Relaxed structures: F-43m GaP(110) on F-43m LiZnP(110)

3 cells of GaP(110) on 3 of LiZnP(110), with [1-1-2] along [1-1-2]; the film is strained by +4.7% and +4.7% in the plane and −1.9% along its normal. The learned potential PET-MAD placed the film on the substrate, for up to three pairs of terminations. DFT then relaxed up to 6 Å on each side of the interface, with the rest of the substrate held and the rest of the film rigid, and the same atoms of each slab alone.

The interface (30 Ga, 33 Li, 63 P and 33 Zn atoms), relaxed in r2SCAN+rVV10:
159
Lattice="4.023 5.6894 0 -8.0461 5.6894 0 0 0 53.76" pbc="T T F"
Li -4.021 5.625 7.183
Li 0.002 5.625 7.183
Li -4.021 11.315 7.183
P -6.033 7.103 7.374
P -2.01 7.103 7.374
P 2.013 7.103 7.374
Zn 0 2.505 7.816
Zn -4.023 8.194 7.816
Zn 0 8.194 7.816
P -4.022 4.304 9.368
P 0.001 4.304 9.368
Zn -6.033 5.736 9.369
Zn -2.01 5.736 9.369
Zn 2.013 5.736 9.369
P -4.022 9.994 9.368
Li -2.011 2.892 9.471
Li 2.012 2.892 9.471
Li -2.011 8.582 9.471
Zn 0 2.832 11.419
Li -4.021 5.682 11.409
Li 0.002 5.682 11.409
P -6.034 7.106 11.426
P -2.011 7.106 11.426
P 2.012 7.106 11.426
Zn -4.023 8.521 11.419
Zn 0 8.521 11.419
Li -4.021 11.372 11.409
Li -2.011 2.845 13.414
Li 2.012 2.845 13.414
P -4.023 4.267 13.414
P 0 4.267 13.414
Zn -6.034 5.689 13.414
Zn -2.011 5.689 13.414
Zn 2.012 5.689 13.414
Li -2.011 8.534 13.414
P -4.023 9.957 13.414
Li 0 0 15.426
P -2.012 1.422 15.426
Zn -4.023 2.845 15.426
Zn 0 2.845 15.426
Li -4.023 5.689 15.426
Li 0 5.689 15.426
P -6.035 7.112 15.426
P -2.011 7.112 15.426
Zn -4.023 8.534 15.426
Li -2.011 2.845 17.437
Li 2.011 2.845 17.437
P -4.023 4.267 17.437
P 0 4.267 17.437
Zn -6.034 5.689 17.437
Zn -2.011 5.689 17.437
Zn 2.012 5.689 17.437
Li -2.011 8.534 17.437
P -4.023 9.957 17.437
Li 0 0 19.449
P -2.011 1.422 19.449
Zn -4.023 2.845 19.449
Zn 0 2.845 19.449
Li -4.023 5.689 19.449
Li 0 5.689 19.449
P -6.035 7.112 19.449
P -2.011 7.112 19.449
Zn -4.023 8.534 19.449
Li -2.011 2.845 21.46
Li 2.012 2.845 21.46
P -4.023 4.267 21.46
P 0 4.267 21.46
Zn -6.034 5.689 21.46
Zn -2.011 5.689 21.46
Zn 2.012 5.689 21.46
Li -2.011 8.534 21.46
P -4.023 9.957 21.46
Zn -0.003 2.84 23.446
Zn -3.991 2.859 23.444
Li -4.006 5.759 23.406
P -6.064 7.082 23.442
Li 0.011 5.688 23.454
Li 3.989 5.654 23.496
P 2.017 7.096 23.504
P -1.987 7.157 23.476
Zn -4.056 8.526 23.493
Li -1.992 2.907 25.419
P -3.961 4.372 25.362
Zn -6.095 5.593 25.402
Zn -1.913 5.755 25.45
P 0.004 4.253 25.451
Li -6.061 8.474 25.452
Li -1.981 8.597 25.495
P -4.081 9.893 25.53
Zn 1.991 5.657 25.553
Zn -3.913 3.03 27.267
P -6.121 6.9 27.309
Li -3.829 5.733 27.43
P -2.016 1.518 27.538
Zn 0.081 2.85 27.503
Zn -4.1 8.39 27.497
Li -0.134 5.563 27.565
P -1.889 7.318 27.56
Li -4.128 11.197 27.756
Ga 0.852 4.036 29.491
P -3.987 4.456 29.489
Ga -5.638 6.279 29.591
P 1.344 6.523 29.575
Ga -0.74 7.846 29.701
P -5.036 8.643 29.678
Ga -1.149 1.395 31.393
P -0.525 3.72 31.416
Ga -2.574 5.009 31.362
P -7.192 5.702 31.353
Ga -3.78 9.051 31.531
P -2.012 7.396 31.552
Ga 0.823 4.197 33.303
P -3.919 4.621 33.287
Ga -5.857 6.13 33.287
P 1.479 6.545 33.267
Ga -0.505 7.951 33.309
P -5.232 8.492 33.323
Ga -1.181 1.348 35.181
P -0.546 3.707 35.181
Ga -2.522 5.141 35.181
P -7.25 5.603 35.181
P -1.886 7.5 35.181
Ga -3.863 8.934 35.181
Ga 0.831 4.192 37.065
P -3.898 4.655 37.065
Ga -5.874 6.089 37.065
P 1.466 6.551 37.065
Ga -0.51 7.985 37.065
P -5.239 8.448 37.065
Ga -1.181 1.348 38.949
P -0.546 3.707 38.949
Ga -2.522 5.141 38.949
P -7.25 5.603 38.949
P -1.886 7.5 38.949
Ga -3.863 8.934 38.949
Ga 0.831 4.192 40.833
P -3.898 4.655 40.832
Ga -5.874 6.089 40.833
P 1.466 6.551 40.832
Ga -0.51 7.985 40.833
P -5.239 8.448 40.832
Ga -1.172 1.354 42.698
P -0.526 3.717 42.722
Ga -2.513 5.147 42.698
P -7.231 5.614 42.722
P -1.867 7.51 42.722
Ga -3.854 8.94 42.698
P -3.912 4.658 44.603
P 1.452 6.555 44.603
P -5.253 8.451 44.603
Ga 0.83 4.201 44.655
Ga -5.875 6.097 44.655
Ga -0.511 7.994 44.655
Ga -0.826 1.485 46.044
Ga -2.167 5.278 46.044
Ga -3.508 9.071 46.044
P -0.446 3.754 46.612
P -7.151 5.651 46.612
P -1.787 7.547 46.612

The strained slab of F-43m GaP(110) alone (30 Ga and 30 P atoms), relaxed in r2SCAN+rVV10:
60
Lattice="4.023 5.6894 0 -8.0461 5.6894 0 0 0 30.24" pbc="T T F"
P -3.788 4.687 6.516
P 1.576 6.583 6.516
P -5.129 8.48 6.514
Ga 1.195 4.315 7.083
Ga -5.509 6.213 7.083
Ga -0.146 8.108 7.084
Ga -1.172 1.348 8.471
P -0.551 3.699 8.522
Ga -2.511 5.141 8.471
P -7.258 5.598 8.522
P -1.894 7.493 8.523
Ga -3.853 8.935 8.47
Ga 0.845 4.199 10.428
P -3.874 4.665 10.403
Ga -5.86 6.097 10.427
P 1.49 6.561 10.405
Ga -0.496 7.993 10.428
P -5.213 8.458 10.403
Ga -1.179 1.353 12.295
P -0.544 3.712 12.294
Ga -2.52 5.146 12.295
P -7.249 5.609 12.294
P -1.885 7.505 12.294
Ga -3.861 8.94 12.295
Ga 0.832 4.198 14.178
P -3.896 4.661 14.178
Ga -5.872 6.095 14.178
P 1.468 6.557 14.178
Ga -0.508 7.991 14.178
P -5.237 8.454 14.178
Ga -1.179 1.353 16.062
P -0.544 3.712 16.062
Ga -2.52 5.146 16.062
P -7.249 5.609 16.062
P -1.885 7.505 16.062
Ga -3.861 8.94 16.062
Ga 0.832 4.198 17.946
P -3.896 4.661 17.946
Ga -5.872 6.095 17.946
P 1.468 6.557 17.946
Ga -0.508 7.991 17.946
P -5.237 8.454 17.946
Ga -1.171 1.36 19.811
P -0.524 3.723 19.836
Ga -2.511 5.153 19.811
P -7.229 5.619 19.836
P -1.865 7.516 19.836
Ga -3.852 8.946 19.811
P -3.91 4.664 21.716
P 1.454 6.561 21.716
P -5.251 8.457 21.716
Ga 0.832 4.207 21.768
Ga -5.873 6.103 21.768
Ga -0.509 8 21.768
Ga -0.824 1.491 23.157
Ga -2.165 5.284 23.157
Ga -3.506 9.076 23.157
P -0.444 3.76 23.726
P -7.149 5.657 23.726
P -1.785 7.553 23.726
